Relaxed structures: F-43m ZnS(110) on R3m GeTe(11-20)

4 cells of ZnS(110) on 3 of GeTe(11-20), with [1-10] along [1-102]; the film is strained by +0.1% and −4.8% in the plane and +2.4% along its normal. The learned potential PET-MAD placed the film on the substrate, for up to three pairs of terminations. DFT then relaxed up to 6 Å on each side of the interface, with the rest of the substrate held and the rest of the film rigid, and the same atoms of each slab alone.

The strained slab of F-43m ZnS(110) alone (40 S and 40 Zn atoms), relaxed in r2SCAN+rVV10:
80
Lattice="4.6005 6.0019 0 -8.358 6.0019 0 0 0 32" pbc="T T F"
S -3.279 2.613 7.104
S -7.459 5.613 7.106
S -0.979 5.614 7.104
S -5.159 8.614 7.104
Zn -1.3 3.477 7.677
Zn -5.481 6.478 7.677
Zn 1 6.479 7.677
Zn -3.18 9.479 7.677
Zn -0.032 0.255 9.115
Zn -4.21 3.255 9.114
Zn 2.269 3.256 9.114
Zn -1.91 6.257 9.113
S 0.059 2.553 9.234
S -4.119 5.552 9.233
S 2.358 5.554 9.234
S -1.82 8.554 9.233
S -3.204 2.56 11.122
S -7.383 5.561 11.123
S -0.905 5.561 11.123
S -5.084 8.562 11.122
Zn -1.001 3.263 11.17
Zn -5.179 6.263 11.169
Zn 1.299 6.264 11.17
Zn -2.88 9.265 11.169
Zn -0.049 0.254 13.087
S 0.053 2.548 13.086
Zn -4.228 3.255 13.087
Zn 2.252 3.255 13.087
S -4.126 5.549 13.086
S 2.353 5.549 13.086
Zn -1.927 6.256 13.087
S -1.826 8.55 13.086
S -3.186 2.548 15.03
Zn -0.988 3.255 15.031
S -7.365 5.549 15.03
S -0.886 5.549 15.03
Zn -5.167 6.256 15.031
Zn 1.312 6.256 15.031
S -5.065 8.55 15.03
Zn -2.867 9.257 15.031
Zn -0.049 0.254 16.975
S 0.053 2.548 16.974
Zn -4.228 3.255 16.975
Zn 2.252 3.255 16.975
S -4.126 5.549 16.974
S 2.353 5.549 16.974
Zn -1.927 6.256 16.975
S -1.826 8.55 16.974
S -3.186 2.548 18.919
Zn -0.988 3.255 18.919
S -7.365 5.549 18.919
S -0.886 5.549 18.919
Zn -5.167 6.256 18.919
Zn 1.312 6.256 18.919
S -5.065 8.55 18.919
Zn -2.867 9.257 18.919
Zn -0.063 0.257 20.832
Zn -4.242 3.257 20.832
Zn 2.237 3.257 20.832
Zn -1.942 6.258 20.832
S 0.034 2.555 20.884
S -4.145 5.556 20.884
S 2.334 5.556 20.884
S -1.845 8.557 20.884
S -3.185 2.543 22.77
S -7.364 5.544 22.77
S -0.885 5.544 22.77
S -5.064 8.545 22.77
Zn -0.976 3.247 22.89
Zn -5.155 6.248 22.89
Zn 1.324 6.248 22.89
Zn -2.855 9.249 22.89
Zn -0.364 0.465 24.325
Zn -4.543 3.466 24.325
Zn 1.937 3.466 24.325
Zn -2.242 6.466 24.325
S -0.044 2.601 24.896
S -4.223 5.602 24.896
S 2.256 5.602 24.896
S -1.923 8.603 24.896
